Relaxed structures: Fm-3m Na2Se(111) on R-3 SbI3(0001)

7 cells of Na2Se(111) on 3 of SbI3(0001), with [12-3] along [10-10]; the film is strained by +2.1% and +2.1% in the plane and −1.1% along its normal. The learned potential PET-MAD placed the film on the substrate, for up to three pairs of terminations. DFT then relaxed up to 6 Å on each side of the interface, with the rest of the substrate held and the rest of the film rigid, and the same atoms of each slab alone.

The interface (54 I, 70 Na, 18 Sb and 35 Se atoms), relaxed in r2SCAN+rVV10:
177
Lattice="0 12.8717 0 -11.1472 -6.4359 0 0 0 50.4" pbc="T T F"
I -9.929 -4.277 6.543
I -6.166 -2.128 6.542
I -9.903 -0.027 6.543
I -2.471 -0.027 6.543
I -6.214 2.159 6.543
I -9.882 4.308 6.542
I -2.451 4.308 6.542
I -6.187 6.409 6.543
I -2.498 8.595 6.543
Sb -11.143 -2.141 8.285
Sb -3.711 -2.141 8.285
Sb -7.426 0.001 8.324
Sb -7.427 4.295 8.285
Sb -11.142 6.437 8.324
Sb -3.71 6.437 8.324
I -8.668 -2.115 10.067
I -4.978 -0.016 10.072
I -8.637 2.13 10.069
I -1.205 2.13 10.069
I -4.952 4.321 10.067
I -8.693 6.42 10.072
I -1.262 6.42 10.072
I -4.921 8.566 10.069
I -1.236 10.757 10.067
I -9.871 -4.271 13.408
I -6.195 -2.187 13.408
I -9.944 0.023 13.408
I -2.512 0.023 13.408
I -6.156 2.164 13.408
I -9.911 4.249 13.408
I -2.479 4.249 13.408
I -6.228 6.458 13.408
I -2.44 8.6 13.408
Sb -7.431 -4.291 15.151
Sb -3.716 -2.145 15.211
Sb -3.716 2.145 15.151
Sb -7.431 4.291 15.211
Sb 0 4.291 15.211
Sb 0 8.581 15.151
I -8.707 -2.164 16.954
I -4.919 -0.023 16.954
I -8.668 2.187 16.954
I -1.237 2.187 16.954
I -4.992 4.271 16.954
I -8.635 6.413 16.954
I -1.203 6.413 16.954
I -4.952 8.623 16.954
I -1.276 10.707 16.954
I -2.544 4.267 20.246
I -9.821 -4.306 20.26
I -6.149 -2.055 20.275
I -2.389 -0.047 20.309
I -9.856 0.082 20.291
I -6.176 2.142 20.288
I -9.856 4.301 20.331
I -6.184 6.442 20.285
I -2.509 8.568 20.292
Sb -3.785 2.249 22.024
Sb -3.662 6.569 22.039
Sb -7.468 8.472 22.031
Sb -7.321 -0.112 22.066
Sb -0.072 0.006 22.076
Sb -10.961 2.167 22.084
I -1.205 2.222 23.733
I -1.17 6.362 23.697
I -8.697 -2.152 23.765
I -4.896 4.249 23.843
I -4.981 0.051 23.939
I -8.644 6.615 23.945
I -4.908 8.527 23.917
I -8.727 2.046 23.963
I -1.019 10.8 24.002
Na -3.296 10.906 26.638
Na -8.027 -1.024 26.709
Na -0.085 1.687 26.731
Na -4.852 2.599 26.682
Na -9.692 3.57 26.717
Na -6.446 7.226 26.664
Na -1.717 6.317 26.799
Se -5.929 -2.879 27.546
Se -10.704 -1.971 27.547
Se -2.751 0.771 27.564
Se -7.514 1.728 27.558
Se -4.356 5.392 27.589
Se -9.119 6.287 27.596
Se -1.175 9.072 27.572
Na -8.576 -3.8 28.527
Na -5.383 -0.13 28.536
Na -10.172 0.794 28.525
Na -2.221 3.535 28.529
Na -6.981 4.469 28.539
Na -3.829 8.165 28.539
Na -0.653 11.814 28.546
Na -5.929 -2.882 30.483
Na -10.708 -1.967 30.474
Na -2.746 0.792 30.487
Na -7.52 1.715 30.489
Na -4.338 5.392 30.494
Na -9.116 6.304 30.505
Na -1.156 9.066 30.491
Se -8.585 -3.804 31.442
Se -5.4 -0.127 31.442
Se -10.177 0.793 31.442
Se -2.215 3.551 31.442
Se -6.992 4.47 31.442
Se -3.807 8.148 31.442
Se -0.623 11.825 31.442
Na -8.054 -1.047 32.385
Na -0.091 1.712 32.385
Na -4.869 2.631 32.385
Na -9.646 3.551 32.385
Na -1.684 6.309 32.385
Na -6.461 7.228 32.385
Na -3.276 10.906 32.385
Na -8.584 -3.805 34.344
Na -5.399 -0.127 34.344
Na -10.177 0.792 34.344
Na -2.214 3.55 34.344
Na -6.992 4.47 34.344
Na -3.807 8.147 34.344
Na -0.622 11.825 34.344
Se -8.054 -1.046 35.287
Se -0.092 1.712 35.287
Se -4.869 2.631 35.287
Se -9.646 3.551 35.287
Se -1.684 6.309 35.287
Se -6.462 7.228 35.287
Se -3.277 10.906 35.287
Na -5.93 -2.885 36.23
Na -10.708 -1.966 36.23
Na -2.745 0.792 36.23
Na -7.523 1.712 36.23
Na -4.338 5.389 36.23
Na -9.115 6.309 36.23
Na -1.153 9.067 36.23
Na -8.053 -1.047 38.189
Na -0.091 1.712 38.189
Na -4.868 2.631 38.189
Na -9.646 3.55 38.189
Na -1.683 6.309 38.189
Na -6.461 7.228 38.189
Na -3.276 10.906 38.189
Se -5.931 -2.885 39.132
Se -10.708 -1.966 39.132
Se -2.746 0.793 39.132
Se -7.523 1.712 39.132
Se -4.338 5.39 39.132
Se -9.116 6.309 39.132
Se -1.153 9.067 39.132
Na -8.59 -3.808 40.077
Na -5.405 -0.13 40.077
Na -10.183 0.789 40.077
Na -2.22 3.548 40.077
Na -6.998 4.467 40.077
Na -3.813 8.145 40.077
Na -0.628 11.822 40.077
Na -5.921 -2.879 42.014
Na -10.699 -1.96 42.014
Na -2.736 0.798 42.014
Na -7.514 1.718 42.014
Na -4.329 5.396 42.014
Na -9.106 6.315 42.014
Na -1.144 9.073 42.014
Se -8.58 -3.805 43.01
Se -5.395 -0.127 43.01
Se -10.172 0.792 43.01
Se -2.21 3.55 43.01
Se -6.987 4.47 43.01
Se -3.803 8.148 43.01
Se -0.618 11.825 43.01
Na -8.051 -1.045 43.826
Na -0.089 1.713 43.826
Na -4.867 2.633 43.826
Na -9.644 3.552 43.826
Na -1.682 6.311 43.826
Na -6.459 7.23 43.826
Na -3.274 10.907 43.826

The strained slab of Fm-3m Na2Se(111) alone (70 Na and 35 Se atoms), relaxed in r2SCAN+rVV10:
105
Lattice="0 12.8717 0 -11.1472 -6.4359 0 0 0 30.24" pbc="T T F"
Na -8.035 -1.034 6.591
Na -0.071 1.725 6.592
Na -4.85 2.643 6.592
Na -9.627 3.565 6.595
Na -1.664 6.32 6.594
Na -6.441 7.242 6.597
Na -3.259 10.92 6.595
Se -5.912 -2.873 7.4
Se -10.688 -1.954 7.399
Se -2.725 0.805 7.4
Se -7.503 1.723 7.397
Se -4.319 5.402 7.399
Se -9.096 6.321 7.401
Se -1.133 9.079 7.4
Na -8.566 -3.789 8.382
Na -5.383 -0.114 8.381
Na -10.159 0.806 8.382
Na -2.195 3.564 8.383
Na -6.971 4.481 8.383
Na -3.788 8.161 8.381
Na -0.602 11.838 8.383
Na -5.912 -2.875 10.319
Na -10.69 -1.957 10.318
Na -2.729 0.803 10.319
Na -7.506 1.722 10.319
Na -4.323 5.401 10.32
Na -9.1 6.318 10.319
Na -1.135 9.074 10.322
Se -8.567 -3.793 11.265
Se -5.382 -0.115 11.265
Se -10.159 0.804 11.265
Se -2.197 3.562 11.265
Se -6.975 4.482 11.265
Se -3.79 8.159 11.265
Se -0.605 11.837 11.265
Na -8.036 -1.035 12.208
Na -0.074 1.723 12.208
Na -4.851 2.643 12.208
Na -9.628 3.562 12.208
Na -1.666 6.32 12.208
Na -6.444 7.24 12.208
Na -3.259 10.917 12.208
Na -8.566 -3.793 14.167
Na -5.381 -0.116 14.167
Na -10.159 0.804 14.167
Na -2.196 3.562 14.167
Na -6.974 4.481 14.167
Na -3.789 8.159 14.167
Na -0.604 11.837 14.167
Se -8.036 -1.035 15.11
Se -0.074 1.724 15.11
Se -4.851 2.643 15.11
Se -9.629 3.562 15.11
Se -1.666 6.321 15.11
Se -6.444 7.24 15.11
Se -3.259 10.918 15.11
Na -5.913 -2.874 16.053
Na -10.69 -1.954 16.053
Na -2.728 0.804 16.053
Na -7.505 1.723 16.053
Na -4.32 5.401 16.053
Na -9.098 6.32 16.053
Na -1.135 9.079 16.053
Na -8.036 -1.035 18.012
Na -0.073 1.723 18.012
Na -4.851 2.643 18.012
Na -9.628 3.562 18.012
Na -1.666 6.32 18.012
Na -6.443 7.24 18.012
Na -3.258 10.917 18.012
Se -5.913 -2.873 18.955
Se -10.69 -1.954 18.955
Se -2.728 0.804 18.955
Se -7.505 1.724 18.955
Se -4.321 5.401 18.955
Se -9.098 6.321 18.955
Se -1.136 9.079 18.955
Na -8.573 -3.796 19.9
Na -5.388 -0.118 19.9
Na -10.165 0.801 19.9
Na -2.203 3.559 19.9
Na -6.98 4.479 19.9
Na -3.795 8.156 19.9
Na -0.61 11.834 19.9
Na -5.904 -2.868 21.837
Na -10.681 -1.948 21.837
Na -2.719 0.81 21.837
Na -7.496 1.729 21.837
Na -4.311 5.407 21.837
Na -9.089 6.327 21.837
Na -1.126 9.085 21.837
Se -8.562 -3.793 22.833
Se -5.377 -0.116 22.833
Se -10.155 0.804 22.833
Se -2.192 3.562 22.833
Se -6.97 4.481 22.833
Se -3.785 8.159 22.833
Se -0.6 11.837 22.833
Na -8.034 -1.033 23.649
Na -0.071 1.725 23.649
Na -4.849 2.644 23.649
Na -9.626 3.564 23.649
Na -1.664 6.322 23.649
Na -6.441 7.241 23.649
Na -3.256 10.919 23.649
